Relaxed structures: Hf4BN3

One point defect at a time was put into Hf4BN3: B vacancy; N vacancy. The perfect cell has 32 atoms. Its lattice was held, and the atoms relaxed.

Hf4BN3 (Pm-3m), relaxed in SG4 (VASP):
{"group": "Pm-3m", "cell": {"a": 4.556}, "sites": [["B", "1b", 0.5, 0.5, 0.5], ["Hf", "1a", 0, 0, 0], ["Hf", "3c", 0, 0.5, 0.5], ["N", "3d", 0, 0, 0.5]]}

A neutral B vacancy in Hf4BN3 (Pm-3m), 32-atom cell, relaxed in r2SCAN (our DFT code):
{"group": "Im-3m", "cell": {"a": 9.182}, "sites": [["B", "6b", 0, 0, 0.5], ["Hf", "8c", 0.25, 0.25, 0.25], ["Hf", "12d", 0, 0.25, 0.5], ["Hf", "12e", 0, 0, 0.2542], ["N", "24h", 0, 0.2483, 0.2483]]}

A neutral B vacancy in Hf4BN3 (Pm-3m), 32-atom cell, relaxed in PBEsol (VASP):
{"group": "Im-3m", "cell": {"a": 9.112}, "sites": [["B", "6b", 0, 0, 0.5], ["Hf", "8c", 0.25, 0.25, 0.25], ["Hf", "12d", 0, 0.25, 0.5], ["Hf", "12e", 0, 0, 0.2533], ["N", "24h", 0, 0.2484, 0.2484]]}

A neutral B vacancy in Hf4BN3 (Pm-3m), 32-atom cell, relaxed in SG4 (VASP):
{"group": "Im-3m", "cell": {"a": 9.111}, "sites": [["B", "6b", 0, 0, 0.5], ["Hf", "8c", 0.25, 0.25, 0.25], ["Hf", "12d", 0, 0.25, 0.5], ["Hf", "12e", 0, 0, 0.2532], ["N", "24h", 0, 0.2484, 0.2484]]}

A neutral N vacancy in Hf4BN3 (Pm-3m), 32-atom cell, relaxed in r2SCAN (our DFT code):
{"group": "I4/mmm", "cell": {"a": 9.182, "c": 9.182}, "sites": [["B", "8h", 0.2486, 0.2486, 0], ["Hf", "4d", 0, 0.5, 0.25], ["Hf", "4e", 0, 0, 0.2549], ["Hf", "8f", 0.25, 0.25, 0.25], ["Hf", "8i", 0, 0.2587, 0], ["Hf", "8j", 0, 0.2487, 0.5], ["N", "2b", 0, 0, 0.5], ["N", "4c", 0, 0.5, 0], ["N", "16n", 0, 0.2503, 0.2513]]}

A neutral N vacancy in Hf4BN3 (Pm-3m), 32-atom cell, relaxed in PBEsol (VASP):
{"group": "I4/mmm", "cell": {"a": 9.112, "c": 9.112}, "sites": [["B", "8h", 0.2488, 0.2488, 0], ["Hf", "4d", 0, 0.5, 0.25], ["Hf", "4e", 0, 0, 0.2572], ["Hf", "8f", 0.25, 0.25, 0.25], ["Hf", "8i", 0, 0.2588, 0], ["Hf", "8j", 0, 0.2489, 0.5], ["N", "2b", 0, 0, 0.5], ["N", "4c", 0, 0.5, 0], ["N", "16n", 0, 0.2498, 0.2507]]}

A neutral N vacancy in Hf4BN3 (Pm-3m), 32-atom cell, relaxed in SG4 (VASP):
{"group": "I4/mmm", "cell": {"a": 9.111, "c": 9.111}, "sites": [["B", "8h", 0.2488, 0.2488, 0], ["Hf", "4d", 0, 0.5, 0.25], ["Hf", "4e", 0, 0, 0.2571], ["Hf", "8f", 0.25, 0.25, 0.25], ["Hf", "8i", 0, 0.2588, 0], ["Hf", "8j", 0, 0.2489, 0.5], ["N", "2b", 0, 0, 0.5], ["N", "4c", 0, 0.5, 0], ["N", "16n", 0, 0.2499, 0.2507]]}
